Relaxed point defects in Y4Pd15Bi (P4/mmm)

Each is one defect in a periodic cell, named by the atoms that it adds and removes. Nearby atoms may have rearranged, and its site needn't be the most stable one. Unless it was free, the lattice is the bulk crystal's, which may come from another functional.

One Pd vacancy (Bi5Pd74Y20), relaxed in r2SCAN:
99
Lattice="8.1896 -4.0948 0 4.0948 8.1896 0 12.2844 16.3792 20.472" pbc="T T T"
Pd 6.114 -2.025 0
Bi 0.028 0.038 0.001
Bi 4.057 0.025 0
Bi 8.228 -0.025 0
Pd 6.17 2.025 0
Pd 10.258 2.075 0.001
Bi 4.067 4.057 -0.001
Bi 8.19 4.095 0
Pd 6.121 6.115 -0.001
Pd 6.146 -0.002 2.022
Pd 10.247 0.003 1.998
Pd 4.104 2.039 1.999
Pd 8.206 2.041 2.024
Pd 6.139 4.08 2.023
Pd 10.244 4.108 2.024
Pd 4.096 6.141 2.023
Pd 8.178 6.147 2.025
Pd 12.281 6.148 1.997
Pd 6.137 8.181 2
Pd 6.146 2.044 4.043
Pd 10.241 2.049 4.042
Pd 6.14 6.139 4.043
Pd 10.236 6.145 4.043
Pd 6.143 10.236 4.006
Y 4.096 4.092 4.118
Y 8.19 4.094 4.12
Y 12.285 4.096 4.119
Y 8.189 8.19 4.119
Y 12.287 8.189 4.119
Pd 12.286 2.047 6.127
Pd 6.143 4.093 6.128
Pd 10.24 4.095 6.128
Pd 8.19 6.142 6.129
Pd 12.289 6.142 6.125
Pd 6.144 8.192 6.125
Pd 10.239 8.189 6.127
Pd 14.334 8.185 6.124
Pd 8.187 10.236 6.125
Pd 12.287 10.236 6.129
Y 12.287 4.094 8.193
Pd 6.143 6.142 8.18
Pd 10.239 6.141 8.18
Pd 14.333 6.141 8.179
Y 8.192 8.189 8.193
Y 12.286 8.187 8.192
Pd 10.237 10.236 8.178
Pd 14.332 10.235 8.179
Y 8.19 12.283 8.192
Y 12.286 12.283 8.193
Pd 12.285 6.142 10.237
Pd 6.143 8.19 10.236
Pd 10.237 8.19 10.236
Pd 14.332 8.189 10.236
Pd 8.19 10.237 10.236
Pd 12.284 10.237 10.235
Pd 16.379 10.236 10.236
Pd 10.236 12.284 10.236
Pd 14.332 12.284 10.236
Pd 12.285 14.332 10.236
Y 12.283 8.192 12.28
Y 16.377 8.19 12.28
Pd 10.236 10.239 12.293
Pd 14.33 10.239 12.292
Y 12.282 12.286 12.279
Y 16.378 12.286 12.279
Pd 10.236 14.332 12.292
Pd 14.331 14.334 12.293
Pd 18.426 14.333 12.294
Y 12.284 16.381 12.28
Pd 12.279 10.237 14.347
Pd 16.378 10.237 14.343
Pd 10.235 12.282 14.347
Pd 14.329 12.285 14.344
Pd 18.426 12.286 14.344
Pd 12.283 14.332 14.345
Pd 16.377 14.333 14.343
Pd 14.33 16.384 14.348
Pd 18.425 16.38 14.345
Pd 12.287 18.427 14.347
Pd 18.429 10.24 16.429
Y 12.284 12.283 16.353
Y 16.379 12.285 16.352
Pd 14.328 14.33 16.43
Pd 18.423 14.335 16.429
Y 12.283 16.382 16.354
Y 16.377 16.38 16.353
Y 20.475 16.379 16.353
Pd 18.428 18.423 16.429
Pd 14.331 18.427 16.466
Pd 18.429 12.3 18.449
Pd 12.283 14.333 18.449
Pd 16.363 14.338 18.448
Pd 18.423 16.381 18.45
Pd 20.485 18.422 18.447
Pd 18.419 20.461 18.448
Pd 20.465 14.341 18.473
Pd 14.322 16.376 18.474
Pd 16.383 18.421 18.475
Pd 14.337 20.482 18.472
